Relaxed structures: Fd-3m LaNi2(111) on F-43m AlSb(111)B

3 cells of LaNi2(111) on 4 of AlSb(111)B, with [11-2] along [10-1]; the film is strained by −2.2% and −2.2% in the plane and +2.5% along its normal. The learned potential PET-MAD placed the film on the substrate, for up to three pairs of terminations. DFT then relaxed up to 6 Å on each side of the interface, with the rest of the substrate held and the rest of the film rigid, and the same atoms of each slab alone.

The interface (28 Al, 18 La, 36 Ni and 28 Sb atoms), relaxed in r2SCAN+rVV10:
110
Lattice="8.7189 0 0 4.3594 7.5508 0 0 0 50.4" pbc="T T F"
Sb 4.366 0.295 7.191
Al 8.725 2.696 7.233
Sb 2.45 3.615 7.189
Sb 6.287 3.62 7.191
Al 6.704 6.192 7.231
Al 10.739 6.187 7.237
Sb 4.363 7.543 7.324
Al 4.37 0.004 9.877
Al 2.187 3.78 9.875
Al 6.548 3.781 9.876
Al 0.009 0.005 10.032
Sb 2.207 1.273 10.841
Sb 6.532 1.274 10.84
Sb 4.367 5.019 10.84
Sb 8.728 5.04 10.817
Al 2.18 1.258 13.495
Al 6.539 1.258 13.495
Al 4.359 5.034 13.495
Al 8.719 5.034 13.495
Sb 4.359 2.517 14.385
Sb 8.719 2.517 14.385
Sb 6.539 6.292 14.385
Sb 10.899 6.292 14.385
Al 4.359 2.517 17.054
Al 8.719 2.517 17.054
Al 6.539 6.292 17.054
Al 10.899 6.292 17.054
Sb 0 0 17.944
Sb 4.359 0 17.944
Sb 2.18 3.775 17.944
Sb 6.539 3.775 17.944
Al 0 0 20.614
Al 4.359 0 20.614
Al 2.18 3.775 20.614
Al 6.539 3.775 20.614
Sb 2.18 1.258 21.504
Sb 6.539 1.258 21.504
Sb 4.359 5.034 21.504
Sb 8.719 5.034 21.504
Al 2.18 1.258 24.173
Al 6.539 1.258 24.173
Al 4.359 5.034 24.173
Al 8.719 5.034 24.173
Sb 4.361 2.516 25.061
Sb 8.691 2.525 25.051
Sb 6.562 6.315 25.058
Sb 10.907 6.263 25.056
Al 4.375 2.507 27.73
Al 8.456 2.561 27.694
Al 10.997 6.027 27.701
Al 6.712 6.504 27.704
Sb 8.716 0.002 28.632
Sb 4.751 0.039 28.783
Sb 2.038 3.409 28.779
Sb 6.326 4.074 28.768
La 7.791 2.228 31.064
La 11.594 5.618 31.088
La 6.751 7.231 31.082
Ni 1.923 2.752 31.249
Ni 5.787 4.487 31.236
Ni 5.355 0.302 31.251
Al 4.346 2.515 31.348
Ni 7.24 0.045 33.071
Ni 0.759 1.242 33.076
Ni 9.454 3.838 33.108
Ni 7.289 5.002 33.116
Ni 5.024 6.26 33.066
Ni 9.378 6.286 33.114
Ni 5.078 1.304 33.32
Ni 2.921 2.492 33.323
Ni 5.037 3.77 33.312
La 7.267 2.55 34.532
La 11.572 5.043 34.542
La 7.256 7.527 34.542
Ni 8.702 0.004 35.263
Ni 8.699 5.034 35.307
Ni 4.344 2.519 35.413
La 5.807 0.005 35.852
La 10.153 2.509 35.855
La 5.794 5.033 35.852
Ni 1.433 0.005 37.431
Ni 3.615 1.262 37.435
Ni 7.979 1.261 37.439
Ni 5.792 2.522 37.431
Ni 3.62 3.778 37.439
Ni 7.975 3.779 37.435
Ni 10.152 5.038 37.431
Ni 7.979 6.295 37.439
Ni 12.334 6.296 37.435
La 5.799 0.005 39.012
La 10.158 2.522 39.012
La 5.799 5.038 39.012
Ni 2.891 0.005 39.537
Ni 7.251 2.522 39.537
Ni 11.61 5.039 39.537
La 8.705 0.004 40.131
La 4.346 2.521 40.131
La 8.706 5.038 40.131
Ni 4.335 0.004 41.708
Ni 2.179 1.253 41.707
Ni 6.538 1.276 41.705
Ni 8.694 2.521 41.708
Ni 6.538 3.77 41.707
Ni 10.897 3.793 41.705
Ni 4.335 5.038 41.708
Ni 6.538 6.31 41.705
Ni 10.898 6.287 41.707
La 8.713 0.009 43.272
La 4.353 2.526 43.272
La 8.713 5.043 43.272

The strained slab of Fd-3m LaNi2(111) alone (18 La and 36 Ni atoms), relaxed in r2SCAN+rVV10:
54
Lattice="8.7189 0 0 4.3594 7.5508 0 0 0 25.6" pbc="T T F"
La 2.879 0.017 6.665
La 7.238 2.534 6.665
La 11.598 5.051 6.665
Ni 10.161 2.514 6.89
Ni 5.802 5.03 6.89
Ni 10.161 7.547 6.89
Ni 7.292 0 8.7
Ni 9.414 1.225 8.7
Ni 5.06 1.282 8.701
Ni 2.933 2.516 8.7
Ni 5.054 3.741 8.7
Ni 9.419 3.798 8.701
Ni 7.292 5.033 8.7
Ni 5.06 6.315 8.701
Ni 9.414 6.258 8.7
La 7.256 2.514 10.117
La 11.616 5.031 10.117
La 7.256 7.548 10.117
Ni 4.354 2.506 10.833
Ni 8.713 5.023 10.833
Ni 4.354 7.54 10.833
La 1.45 2.504 11.358
La 5.81 5.021 11.358
La 10.169 7.538 11.358
Ni 3.623 1.256 12.946
Ni 5.8 2.515 12.942
Ni 7.982 3.773 12.946
Ni 10.159 5.032 12.942
Ni 12.342 6.29 12.946
Ni 5.8 7.549 12.942
Ni 7.987 1.255 12.95
Ni 3.627 3.772 12.95
Ni 7.987 6.289 12.95
La 10.166 2.515 14.523
La 5.806 5.032 14.523
La 10.166 7.549 14.523
Ni 7.258 2.516 15.048
Ni 11.618 5.033 15.048
Ni 7.258 7.55 15.048
La 4.354 2.515 15.642
La 8.713 5.032 15.642
La 13.072 7.549 15.642
Ni 2.186 1.247 17.218
Ni 6.545 1.27 17.216
Ni 8.702 2.515 17.219
Ni 2.186 3.787 17.216
Ni 6.546 3.764 17.218
Ni 4.343 5.032 17.219
Ni 6.545 6.304 17.216
Ni 10.905 6.281 17.218
Ni 8.702 7.549 17.219
La 0.001 0.002 18.783
La 4.361 2.519 18.783
La 8.72 5.036 18.783

The interface (28 Al, 18 La, 36 Ni and 28 Sb atoms), relaxed in r2SCAN+rVV10:
110
Lattice="8.7189 0 0 4.3594 7.5508 0 0 0 51.2" pbc="T T F"
Sb 10.894 6.284 6.741
Al 10.907 4.047 8.443
Al 8.963 7.416 8.439
Al 12.833 7.406 8.428
Sb 2.177 1.253 8.963
Al 6.552 3.776 9.368
Sb 6.549 1.225 9.663
Sb 4.342 5.051 9.664
Sb 8.759 5.056 9.663
Al 2.178 1.259 11.928
Al 6.54 1.268 12.3
Al 4.369 5.029 12.3
Al 8.71 5.028 12.3
Sb 4.359 2.517 13.079
Sb 8.719 2.517 13.079
Sb 6.539 6.292 13.079
Sb 10.899 6.292 13.079
Al 4.359 2.517 15.749
Al 8.719 2.517 15.749
Al 6.539 6.292 15.749
Al 10.899 6.292 15.749
Sb 0 0 16.639
Sb 4.359 0 16.639
Sb 2.18 3.775 16.639
Sb 6.539 3.775 16.639
Al 0 0 19.309
Al 4.359 0 19.309
Al 2.18 3.775 19.309
Al 6.539 3.775 19.309
Sb 2.18 1.258 20.198
Sb 6.539 1.258 20.198
Sb 4.359 5.034 20.198
Sb 8.719 5.034 20.198
Al 2.18 1.258 22.868
Al 6.539 1.258 22.868
Al 4.359 5.034 22.868
Al 8.719 5.034 22.868
Sb 4.359 2.517 23.758
Sb 8.719 2.517 23.758
Sb 6.539 6.292 23.758
Sb 10.899 6.292 23.758
Al 8.759 2.43 26.404
Al 4.236 2.541 26.406
Al 6.603 6.383 26.405
Al 10.905 6.308 26.509
Sb 6.532 3.779 26.93
Sb 4.383 0.095 27.416
Sb 10.798 3.772 27.443
Sb 4.428 7.505 27.437
Al 6.527 3.776 29.485
Al 4.206 0.489 30.119
Al 10.53 3.459 30.162
Al 4.802 7.412 30.155
Sb 6.848 1.34 30.545
Sb 4.257 4.702 30.54
Sb 8.415 5.331 30.59
La 10.915 6.289 32.45
La 2.184 1.248 32.545
Ni 5.143 1.193 32.467
Ni 9.445 3.865 32.458
Ni 5.004 6.284 32.462
La 6.514 3.759 32.737
Ni 8.706 0.017 34.42
Ni 6.547 1.239 34.436
Ni 4.326 2.492 34.429
Ni 8.724 2.494 34.413
Ni 2.191 3.75 34.405
Ni 4.328 5.004 34.424
Ni 8.694 5.047 34.43
Ni 6.524 6.296 34.427
Ni 8.68 7.523 34.417
La 10.877 6.284 35.821
La 2.158 1.25 35.869
La 6.526 3.762 35.966
Ni 7.974 1.249 36.547
Ni 3.621 3.764 36.544
Ni 7.974 6.273 36.552
La 5.07 1.216 37.088
La 9.458 3.768 37.084
La 5.056 6.282 37.083
Ni 9.424 1.251 38.667
Ni 2.888 2.509 38.671
Ni 7.252 2.507 38.675
Ni 5.065 3.768 38.667
Ni 7.248 5.025 38.671
Ni 11.612 5.024 38.675
Ni 9.424 6.285 38.667
Ni 7.252 7.541 38.675
Ni 11.607 7.542 38.671
La 5.072 1.251 40.248
La 9.431 3.768 40.248
La 5.072 6.285 40.248
Ni 2.164 1.252 40.773
Ni 6.524 3.769 40.773
Ni 10.883 6.285 40.773
La 7.978 1.251 41.367
La 3.619 3.768 41.367
La 7.978 6.284 41.367
Ni 1.451 0.005 42.941
Ni 3.608 1.25 42.944
Ni 1.452 2.499 42.943
Ni 5.811 2.522 42.941
Ni 7.967 3.768 42.944
Ni 5.811 5.016 42.943
Ni 10.17 5.039 42.941
Ni 12.327 6.284 42.944
Ni 10.17 7.533 42.943
La 7.985 1.255 44.508
La 3.626 3.772 44.508
La 7.985 6.289 44.508
